Relaxed structures from a DFT study of interstitial F at the intrinsic stacking fault on (111) in Pt (Fm-3m)

They can include metastable forms and reference structures, such as a clean host or a free molecule. Learned potentials proposed many of the starting structures, and made any amorphous part.

A guest at one site (FPt132), relaxed in r2SCAN:
133
Lattice="8.3613 -4.8274 0 0 9.6548 0 0 0 25.1164" pbc="T T T"
Pt 5.576 -3.218 2.235
Pt 1.396 -0.805 2.236
Pt 4.185 -0.804 2.234
Pt 6.968 -0.805 2.232
Pt 0 1.609 2.236
Pt 2.789 1.611 2.236
Pt 5.577 1.611 2.232
Pt 1.394 4.025 2.234
Pt 4.182 4.023 2.235
Pt 6.969 4.021 2.234
Pt 0.003 6.435 2.232
Pt 2.789 6.436 2.235
Pt 6.967 -4.021 4.496
Pt 5.575 -1.609 4.503
Pt 1.395 0.805 4.486
Pt 4.186 0.804 4.494
Pt 6.969 0.805 4.497
Pt 0 3.222 4.494
Pt 2.792 3.219 4.496
Pt 5.577 3.219 4.503
Pt 1.396 5.631 4.503
Pt 4.182 5.632 4.5
Pt 0 8.043 4.494
Pt 2.788 8.043 4.496
Pt 0 0.001 6.738
Pt 2.789 -0.002 6.738
Pt 1.397 2.415 6.738
Pt 6.957 -2.403 6.759
Pt 5.571 0.007 6.764
Pt 8.359 -0.008 6.764
Pt 4.198 2.419 6.759
Pt 6.978 2.415 6.764
Pt 2.794 4.817 6.764
Pt 5.582 4.837 6.764
Pt 1.392 7.225 6.759
Pt 4.171 7.242 6.764
Pt 8.339 -3.206 8.968
Pt 4.179 -0.796 9.022
Pt 6.954 -0.798 9.033
Pt 2.811 1.624 8.968
Pt 5.589 1.619 9.033
Pt 1.39 4.016 9.022
Pt 4.193 4.034 9.03
Pt 6.978 4.022 9.022
Pt 0.003 6.42 9.033
Pt 2.793 6.422 9.03
Pt 5.562 6.44 9.03
Pt 1.397 8.823 8.968
Pt 1.395 0.805 11.148
Pt 8.357 -1.651 11.317
Pt 2.834 -1.561 11.304
Pt 5.602 -1.622 11.314
Pt 4.149 0.831 11.317
Pt 6.969 0.805 11.33
Pt 2.725 3.234 11.304
Pt 5.552 3.203 11.314
Pt 4.182 5.632 11.338
Pt 6.988 5.569 11.304
Pt 1.394 5.661 11.314
Pt 0.041 8.062 11.317
F 1.395 0.805 13.642
Pt 7.762 -3.116 13.662
Pt 5.181 -2.884 13.675
Pt 6.765 -0.705 13.693
Pt 4.076 -0.491 13.69
Pt 5.764 1.736 13.693
Pt 3.178 2.078 13.662
Pt 1.177 3.775 13.69
Pt 7.294 3.958 13.69
Pt 4.67 4.198 13.675
Pt 2.696 5.927 13.675
Pt 0.017 6.21 13.693
Pt 1.607 8.279 13.662
Pt 8.328 -1.664 16.025
Pt 2.811 -1.588 16.027
Pt 5.548 -1.593 16.028
Pt 6.969 0.805 16.026
Pt 4.152 0.863 16.025
Pt 2.759 3.227 16.027
Pt 5.604 3.235 16.028
Pt 1.396 5.6 16.028
Pt 4.182 5.632 15.999
Pt 6.977 5.602 16.027
Pt 0.067 8.043 16.025
Pt 1.395 0.805 16.165
Pt 4.191 -2.417 18.283
Pt 6.976 -2.426 18.298
Pt 5.58 -0.002 18.277
Pt 4.168 2.414 18.298
Pt 6.966 2.411 18.277
Pt 0.001 4.832 18.277
Pt 2.788 4.836 18.283
Pt 5.569 4.822 18.283
Pt 1.402 7.253 18.298
Pt 2.806 0 18.358
Pt 1.387 2.428 18.358
Pt 8.354 4.813 18.358
Pt 6.979 -0.806 20.548
Pt 5.57 1.602 20.548
Pt 8.36 1.618 20.548
Pt 8.36 -3.221 20.593
Pt 1.399 -0.806 20.593
Pt 4.203 -0.811 20.561
Pt 2.788 1.613 20.593
Pt 1.391 4.044 20.561
Pt 4.169 4.024 20.552
Pt 6.954 4.008 20.561
Pt 2.796 6.448 20.552
Pt 5.582 6.424 20.552
Pt 2.795 -1.609 22.831
Pt 5.58 -1.613 22.817
Pt 1.395 0.805 22.846
Pt 4.186 0.804 22.83
Pt 6.969 0.805 22.812
Pt 0.001 3.222 22.83
Pt 2.786 3.223 22.831
Pt 5.57 3.217 22.817
Pt 1.397 5.638 22.817
Pt 4.182 5.632 22.82
Pt 6.967 5.627 22.831
Pt -0.001 8.043 22.83
Pt 4.183 -2.413 25.087
Pt 6.967 -2.413 25.089
Pt 0.002 -0.002 25.094
Pt 2.79 0.001 25.094
Pt 5.577 0 25.083
Pt 1.394 2.415 25.094
Pt 4.184 2.415 25.089
Pt 6.969 2.413 25.083
Pt 0.001 4.828 25.083
Pt 2.788 4.828 25.087
Pt 5.576 4.826 25.087
Pt 1.396 7.239 25.089

A guest at one site (FPt132), relaxed in r2SCAN:
133
Lattice="8.3613 -4.8274 0 0 9.6548 0 0 0 25.1164" pbc="T T T"
Pt 5.575 -3.217 2.217
Pt 1.394 -0.803 2.213
Pt 4.182 -0.803 2.217
Pt 6.97 -0.805 2.217
Pt 0.002 1.609 2.213
Pt 2.79 1.611 2.217
Pt 5.577 1.611 2.217
Pt 1.396 4.023 2.217
Pt 4.183 4.024 2.217
Pt 6.971 4.025 2.213
Pt 0.002 6.436 2.217
Pt 2.788 6.438 2.217
Pt 6.967 -4.02 4.478
Pt 2.787 -1.607 4.482
Pt 5.571 -1.605 4.486
Pt 1.398 0.807 4.478
Pt 4.187 0.808 4.486
Pt 6.97 0.8 4.486
Pt 0.002 3.217 4.482
Pt 2.794 3.222 4.486
Pt 5.578 3.221 4.482
Pt 1.396 5.627 4.486
Pt 4.178 5.636 4.486
Pt 0.002 8.044 4.478
Pt 6.965 -2.417 6.743
Pt 0.002 0.001 6.732
Pt 2.788 0.008 6.743
Pt 1.401 2.41 6.743
Pt 6.976 2.412 6.743
Pt 5.577 4.835 6.743
Pt 1.389 7.24 6.743
Pt 4.163 -2.401 6.752
Pt 5.576 0.001 6.766
Pt 4.202 2.426 6.752
Pt 0.002 4.806 6.752
Pt 2.789 4.828 6.766
Pt 5.492 -3.168 8.97
Pt 6.955 -0.859 9.032
Pt 1.377 -0.793 9.003
Pt 4.142 -0.763 9.032
Pt 0.002 1.588 9.003
Pt 5.632 1.626 9.032
Pt 2.874 1.659 8.97
Pt 1.41 3.968 9.032
Pt 6.989 4.035 9.003
Pt 4.224 4.064 9.032
Pt 0.002 6.34 8.97
Pt 2.734 6.453 9.032
Pt 6.751 -3.895 11.153
Pt 1.615 0.932 11.153
Pt 0.002 7.794 11.153
Pt 5.453 -1.556 11.333
Pt 6.987 0.673 11.333
Pt 4.289 0.887 11.333
Pt 2.913 3.271 11.333
Pt 1.379 5.5 11.333
Pt 4.076 5.714 11.333
Pt 2.671 -1.54 11.361
Pt 0.002 3.083 11.361
Pt 5.694 3.287 11.361
F 0.002 0.001 12.507
Pt 5.694 -3.285 13.654
Pt 4.289 -0.884 13.682
Pt 6.987 -0.671 13.682
Pt 2.671 1.542 13.654
Pt 5.453 1.558 13.682
Pt 4.076 3.943 13.682
Pt 1.379 4.156 13.682
Pt 2.912 6.386 13.682
Pt 0.002 6.574 13.654
Pt 1.614 -0.93 13.862
Pt 0.002 1.863 13.862
Pt 6.751 3.898 13.862
Pt 6.989 -4.033 16.012
Pt 2.874 -1.657 16.044
Pt 5.632 -1.624 15.983
Pt 1.377 0.795 16.012
Pt 4.142 0.765 15.983
Pt 6.955 0.861 15.983
Pt 2.734 3.204 15.983
Pt 5.492 3.17 16.044
Pt 0.002 3.317 16.044
Pt 4.224 5.593 15.983
Pt 1.41 5.689 15.983
Pt 0.002 8.068 16.012
Pt 5.576 0.001 18.249
Pt 2.789 4.828 18.249
Pt 4.203 -2.424 18.262
Pt 6.976 -2.41 18.272
Pt 0.002 0.001 18.283
Pt 2.788 -0.006 18.272
Pt 1.389 2.417 18.272
Pt 4.163 2.403 18.262
Pt 6.965 2.419 18.272
Pt 5.577 4.822 18.272
Pt 0.002 4.851 18.262
Pt 1.401 7.246 18.272
Pt 5.578 -3.219 20.533
Pt 1.398 -0.805 20.537
Pt 4.187 -0.806 20.528
Pt 6.97 -0.798 20.528
Pt 0.002 1.613 20.537
Pt 2.787 1.609 20.533
Pt 5.571 1.607 20.528
Pt 1.396 4.029 20.528
Pt 4.178 4.021 20.528
Pt 6.967 4.022 20.537
Pt 0.002 6.44 20.533
Pt 2.794 6.435 20.528
Pt 6.971 -4.023 22.802
Pt 2.79 -1.609 22.798
Pt 5.577 -1.609 22.798
Pt 1.394 0.805 22.802
Pt 4.182 0.805 22.798
Pt 6.97 0.807 22.798
Pt 0.002 3.221 22.798
Pt 2.788 3.219 22.798
Pt 5.575 3.218 22.798
Pt 1.396 5.634 22.798
Pt 4.184 5.632 22.798
Pt 0.002 8.048 22.802
Pt 4.183 -2.413 25.066
Pt 6.969 -2.412 25.066
Pt 0.002 0.001 25.066
Pt 2.79 0.001 25.066
Pt 5.576 0.001 25.066
Pt 1.396 2.415 25.066
Pt 4.183 2.415 25.066
Pt 6.969 2.414 25.066
Pt 0.002 4.828 25.066
Pt 2.789 4.828 25.066
Pt 5.575 4.828 25.066
Pt 1.396 7.241 25.066

A guest at one site (FPt132), relaxed in r2SCAN:
133
Lattice="8.3613 -4.8274 0 0 9.6548 0 0 0 25.1164" pbc="T T T"
Pt 5.542 -3.198 2.2
Pt 1.396 -0.804 2.152
Pt 4.17 -0.788 2.227
Pt 6.961 -0.821 2.227
Pt 0.001 1.613 2.152
Pt 2.82 1.629 2.2
Pt 5.594 1.613 2.227
Pt 1.401 4.007 2.227
Pt 4.193 4.039 2.227
Pt 6.967 4.023 2.152
Pt 0.001 6.4 2.2
Pt 2.769 6.441 2.227
Pt 6.925 -3.996 4.363
Pt 1.438 0.831 4.363
Pt 0.001 7.997 4.363
Pt 2.773 -1.599 4.492
Pt 5.559 -1.602 4.505
Pt 4.195 0.817 4.505
Pt 6.971 0.789 4.505
Pt 0.001 3.202 4.492
Pt 2.804 3.226 4.505
Pt 5.59 3.229 4.492
Pt 1.392 5.617 4.505
Pt 4.168 5.644 4.505
Pt 0.001 0.002 6.396
Pt 4.223 -2.436 6.778
Pt 6.999 -2.415 6.779
Pt 2.77 -0.023 6.779
Pt 5.575 0.002 6.759
Pt 1.364 2.412 6.779
Pt 4.14 2.391 6.778
Pt 6.956 2.443 6.779
Pt 2.788 4.829 6.759
Pt 5.593 4.804 6.779
Pt 0.001 4.877 6.778
Pt 1.407 7.27 6.779
F 0.001 0.002 8.536
Pt 5.682 -3.279 9.082
Pt 4.329 -0.899 9.066
Pt 6.978 -0.628 9.066
Pt 2.68 1.549 9.082
Pt 5.418 1.531 9.066
Pt 4.034 3.928 9.066
Pt 1.385 4.2 9.066
Pt 2.944 6.358 9.066
Pt 0.001 6.562 9.082
Pt 1.728 -0.996 9.19
Pt 0.001 1.996 9.19
Pt 6.635 3.832 9.19
Pt 6.996 -4.037 11.373
Pt 5.653 -1.621 11.386
Pt 4.13 0.745 11.386
Pt 1.367 0.79 11.373
Pt 6.941 0.88 11.386
Pt 2.71 3.206 11.386
Pt 4.232 5.573 11.386
Pt 1.421 5.708 11.386
Pt 0.001 8.079 11.373
Pt 2.904 -1.675 11.467
Pt 5.459 3.153 11.467
Pt 0.001 3.354 11.467
Pt 5.545 -3.2 13.716
Pt 1.386 -0.799 13.693
Pt 4.173 -0.783 13.74
Pt 6.956 -0.82 13.74
Pt 0.001 1.602 13.693
Pt 2.817 1.628 13.716
Pt 5.596 1.608 13.74
Pt 1.407 4.007 13.74
Pt 4.19 4.044 13.74
Pt 6.976 4.029 13.693
Pt 0.001 6.404 13.716
Pt 2.766 6.436 13.74
Pt 6.967 -4.02 15.988
Pt 2.778 -1.602 16.01
Pt 5.567 -1.607 16.019
Pt 1.396 0.807 15.988
Pt 4.186 0.813 16.019
Pt 6.972 0.799 16.019
Pt 0.001 3.209 16.01
Pt 2.796 3.22 16.019
Pt 5.585 3.225 16.01
Pt 1.391 5.626 16.019
Pt 4.177 5.64 16.019
Pt 0.001 8.045 15.988
Pt 0.001 0.002 18.243
Pt 4.174 -2.408 18.271
Pt 6.965 -2.416 18.259
Pt 2.786 0.007 18.259
Pt 5.575 0.002 18.274
Pt 1.398 2.411 18.259
Pt 4.189 2.42 18.271
Pt 6.974 2.414 18.259
Pt 0.001 4.82 18.271
Pt 2.788 4.829 18.274
Pt 5.576 4.834 18.259
Pt 1.389 7.241 18.259
Pt 5.57 -3.214 20.525
Pt 1.392 -0.802 20.509
Pt 4.179 -0.8 20.53
Pt 6.967 -0.807 20.53
Pt 0.001 1.608 20.509
Pt 2.792 1.613 20.525
Pt 5.579 1.611 20.53
Pt 1.396 4.02 20.53
Pt 4.184 4.028 20.53
Pt 6.971 4.026 20.509
Pt 0.001 6.433 20.525
Pt 2.784 6.439 20.53
Pt 6.965 -4.019 22.772
Pt 2.783 -1.605 22.786
Pt 5.568 -1.606 22.798
Pt 1.398 0.808 22.772
Pt 4.187 0.811 22.798
Pt 6.97 0.799 22.798
Pt 0.001 3.214 22.786
Pt 2.795 3.222 22.798
Pt 5.58 3.223 22.786
Pt 1.392 5.626 22.798
Pt 4.176 5.639 22.798
Pt 0.001 8.043 22.772
Pt 6.958 -2.412 25.046
Pt 0.001 0.002 25.012
Pt 2.794 0.01 25.046
Pt 1.405 2.416 25.046
Pt 6.973 2.406 25.046
Pt 5.569 4.838 25.046
Pt 1.39 7.233 25.046
Pt 4.166 -2.403 25.067
Pt 5.575 0.002 25.074
Pt 4.197 2.424 25.067
Pt 0.001 4.811 25.067
Pt 2.788 4.829 25.074

A guest at one site (FPt132), relaxed in r2SCAN:
133
Lattice="8.3613 -4.8274 0 0 9.6548 0 0 0 25.1164" pbc="T T T"
Pt 8.046 -3.035 2.109
Pt 3.103 1.792 2.109
Pt 1.394 8.488 2.109
Pt 5.438 -3.13 2.235
Pt 4.081 -0.746 2.22
Pt 6.824 -0.728 2.235
Pt 5.711 1.697 2.235
Pt 1.394 3.909 2.22
Pt 4.324 4.099 2.235
Pt 7.068 4.082 2.22
Pt 0.007 6.276 2.235
Pt 2.78 6.276 2.235
F 1.394 0.806 2.833
Pt 6.986 -3.999 4.533
Pt 5.537 -1.586 4.53
Pt 8.351 -1.635 4.533
Pt 4.163 0.829 4.533
Pt 6.968 0.806 4.546
Pt 2.798 3.192 4.533
Pt 5.612 3.241 4.53
Pt 1.394 5.59 4.53
Pt 4.181 5.633 4.546
Pt 0.029 8.051 4.533
Pt 2.758 8.051 4.533
Pt 1.394 0.806 4.943
Pt 4.2 -2.42 6.804
Pt 6.984 -2.421 6.82
Pt 5.591 -0.011 6.804
Pt 4.165 2.406 6.82
Pt 6.949 2.407 6.804
Pt 0.003 4.849 6.804
Pt 2.784 4.849 6.804
Pt 5.558 4.816 6.804
Pt 1.394 7.261 6.82
Pt 2.836 -0.027 6.958
Pt 1.394 2.471 6.958
Pt 8.313 4.801 6.958
Pt 4.222 -0.827 9.105
Pt 6.99 -0.805 9.074
Pt 5.561 1.592 9.074
Pt 8.352 1.631 9.074
Pt 4.158 4.022 9.074
Pt 6.927 4 9.105
Pt 1.394 4.072 9.105
Pt 5.588 6.419 9.074
Pt 2.797 6.458 9.074
Pt 8.359 -3.216 9.152
Pt 2.79 1.612 9.152
Pt 1.394 8.849 9.152
Pt 2.797 -1.608 11.394
Pt 5.59 -1.617 11.377
Pt 1.394 0.806 11.429
Pt 4.186 0.798 11.394
Pt 6.968 0.806 11.366
Pt 0.005 3.228 11.394
Pt 2.783 3.228 11.394
Pt 5.559 3.211 11.377
Pt 8.352 3.219 11.394
Pt 4.181 5.633 11.366
Pt 6.963 5.625 11.394
Pt 1.394 5.651 11.377
Pt 5.57 -3.215 13.702
Pt 8.357 -3.214 13.714
Pt 4.181 -0.803 13.705
Pt 6.964 -0.801 13.702
Pt 2.792 1.613 13.714
Pt 5.579 1.612 13.702
Pt 1.394 4.024 13.705
Pt 4.184 4.027 13.702
Pt 6.968 4.024 13.705
Pt 0 6.433 13.702
Pt 2.788 6.433 13.702
Pt 1.394 8.846 13.714
Pt 6.966 -4.021 15.992
Pt 2.788 -1.61 15.992
Pt 5.574 -1.608 15.99
Pt 8.36 -1.606 15.992
Pt 1.394 0.806 15.988
Pt 4.183 0.806 15.992
Pt 6.968 0.806 15.993
Pt 2.789 3.221 15.992
Pt 5.575 3.22 15.99
Pt 1.394 5.633 15.99
Pt 4.181 5.633 15.993
Pt -0.001 8.045 15.992
Pt 4.179 -2.411 18.247
Pt 6.966 -2.411 18.246
Pt 0.003 0.003 18.243
Pt 2.785 0.003 18.243
Pt 5.573 0.002 18.247
Pt 1.394 2.412 18.243
Pt 4.183 2.416 18.246
Pt 6.969 2.416 18.247
Pt 0.001 4.827 18.247
Pt 2.787 4.827 18.247
Pt 5.576 4.829 18.247
Pt 1.394 7.24 18.246
Pt 5.571 -3.214 20.507
Pt 1.394 -0.803 20.505
Pt 4.176 -0.801 20.504
Pt 6.963 -0.801 20.507
Pt 0.001 1.61 20.505
Pt 2.787 1.61 20.505
Pt 5.578 1.614 20.507
Pt 1.394 4.019 20.504
Pt 4.185 4.026 20.507
Pt 6.972 4.027 20.504
Pt 0.001 6.433 20.507
Pt 2.787 6.433 20.507
Pt 6.973 -4.012 22.767
Pt 5.546 -1.592 22.766
Pt 8.356 -1.617 22.767
Pt 1.394 0.806 22.783
Pt 4.175 0.815 22.767
Pt 6.968 0.806 22.785
Pt 2.793 3.21 22.767
Pt 5.602 3.236 22.766
Pt 1.394 5.601 22.766
Pt 4.181 5.633 22.785
Pt 0.011 8.047 22.767
Pt 2.776 8.047 22.767
Pt 6.857 -2.348 24.986
Pt 4.292 2.479 24.986
Pt 1.394 7.114 24.986
Pt 8.338 -0.068 25.053
Pt 0.021 0.013 25.06
Pt 2.766 0.013 25.06
Pt 5.527 0.057 25.053
Pt 1.394 2.391 25.06
Pt 7.04 2.429 25.053
Pt 2.811 4.76 25.053
Pt 5.622 4.884 25.053
Pt 4.109 7.256 25.053

A guest at one site (FPt132), relaxed in r2SCAN:
133
Lattice="8.3613 -4.8274 0 0 9.6548 0 0 0 25.1164" pbc="T T T"
Pt 7.07 -2.472 0.009
Pt 4.079 2.355 0.009
Pt 1.394 7.359 0.009
Pt 3.106 -0.184 0.113
Pt 1.394 2.782 0.113
Pt 8.043 4.644 0.113
Pt 1.394 -0.78 2.284
Pt 7.037 -0.819 2.292
Pt 0.022 1.596 2.284
Pt 2.766 1.596 2.284
Pt 5.528 1.555 2.292
Pt 8.339 1.676 2.292
Pt 4.111 4.009 2.292
Pt 5.621 6.383 2.292
Pt 2.81 6.503 2.292
Pt 4.288 -0.867 2.36
Pt 6.861 3.96 2.36
Pt 1.394 4.146 2.359
Pt 2.792 -1.602 4.578
Pt 5.6 -1.625 4.58
Pt 1.394 0.804 4.56
Pt 4.176 0.796 4.578
Pt 6.968 0.804 4.562
Pt 0.01 3.217 4.578
Pt 2.778 3.217 4.578
Pt 5.549 3.202 4.58
Pt 8.357 3.226 4.578
Pt 4.181 5.631 4.562
Pt 6.973 5.623 4.578
Pt 1.394 5.661 4.58
Pt 4.184 -2.416 6.835
Pt 6.971 -2.417 6.837
Pt 0.001 -0.001 6.834
Pt 2.786 -0.001 6.834
Pt 5.577 -0.003 6.835
Pt 1.394 2.411 6.833
Pt 4.178 2.411 6.837
Pt 6.965 2.411 6.835
Pt 0.001 4.83 6.835
Pt 2.787 4.83 6.835
Pt 5.572 4.824 6.835
Pt 1.394 7.243 6.837
Pt 5.575 -3.219 9.089
Pt 1.394 -0.805 9.09
Pt 4.181 -0.806 9.088
Pt 6.968 -0.807 9.089
Pt 0.001 1.607 9.09
Pt 2.786 1.607 9.09
Pt 5.574 1.608 9.089
Pt 1.394 4.021 9.088
Pt 4.181 4.021 9.089
Pt 6.968 4.021 9.088
Pt 0.001 6.435 9.089
Pt 2.787 6.435 9.089
Pt 5.577 -1.612 11.377
Pt 1.394 0.803 11.371
Pt 4.184 0.801 11.373
Pt 6.968 0.803 11.379
Pt 0 3.22 11.373
Pt 2.788 3.22 11.373
Pt 5.572 3.215 11.377
Pt 8.359 3.215 11.373
Pt 1.394 5.632 11.377
Pt 4.181 5.63 11.379
Pt 6.965 5.629 11.373
Pt 2.79 8.042 11.373
Pt 5.571 -3.216 13.699
Pt 8.359 -3.218 13.679
Pt 4.177 -0.803 13.689
Pt 6.964 -0.804 13.699
Pt 2.789 1.609 13.679
Pt 5.578 1.611 13.699
Pt 1.394 4.017 13.689
Pt 4.185 4.023 13.699
Pt 6.972 4.024 13.689
Pt 0.001 6.431 13.699
Pt 2.786 6.431 13.699
Pt 1.394 8.847 13.679
Pt 1.394 0.804 15.939
Pt 6.96 -4.013 15.971
Pt 5.556 -1.599 15.99
Pt 8.349 -1.608 15.971
Pt 4.189 0.814 15.971
Pt 6.968 0.804 15.999
Pt 2.8 3.219 15.971
Pt 5.593 3.228 15.99
Pt 1.394 5.61 15.99
Pt 4.181 5.631 15.999
Pt 0.005 8.033 15.971
Pt 2.782 8.033 15.971
Pt 6.932 -2.393 18.231
Pt 2.79 -0.002 18.182
Pt 1.394 2.416 18.182
Pt 4.217 2.434 18.231
Pt 8.359 4.825 18.182
Pt 1.394 7.199 18.231
Pt 5.562 0.016 18.26
Pt 8.353 -0.019 18.26
Pt 6.988 2.415 18.26
Pt 2.796 4.808 18.26
Pt 5.587 4.844 18.26
Pt 4.161 7.243 18.26
Pt 8.316 -3.192 20.386
Pt 2.833 1.636 20.386
Pt 1.394 8.797 20.386
Pt 5.56 -3.206 20.535
Pt 4.165 -0.795 20.521
Pt 6.95 -0.798 20.535
Pt 5.589 1.621 20.535
Pt 1.394 4.005 20.521
Pt 4.199 4.03 20.535
Pt 6.984 4.032 20.521
Pt 0.003 6.418 20.535
Pt 2.784 6.418 20.535
Pt 1.394 0.805 22.407
Pt 2.798 -1.583 22.812
Pt 5.612 -1.631 22.815
Pt 4.164 0.782 22.812
Pt 6.968 0.805 22.799
Pt 0.028 3.215 22.812
Pt 2.759 3.215 22.812
Pt 5.537 3.197 22.815
Pt 8.35 3.245 22.812
Pt 4.181 5.632 22.799
Pt 6.985 5.61 22.812
Pt 1.394 5.675 22.815
F 1.394 0.805 24.52
Pt 4.327 -2.489 25.111
Pt 5.713 -0.089 25.11
Pt 6.821 2.338 25.111
Pt 5.436 4.739 25.11
Pt 0.008 4.992 25.111
Pt 2.78 4.992 25.111
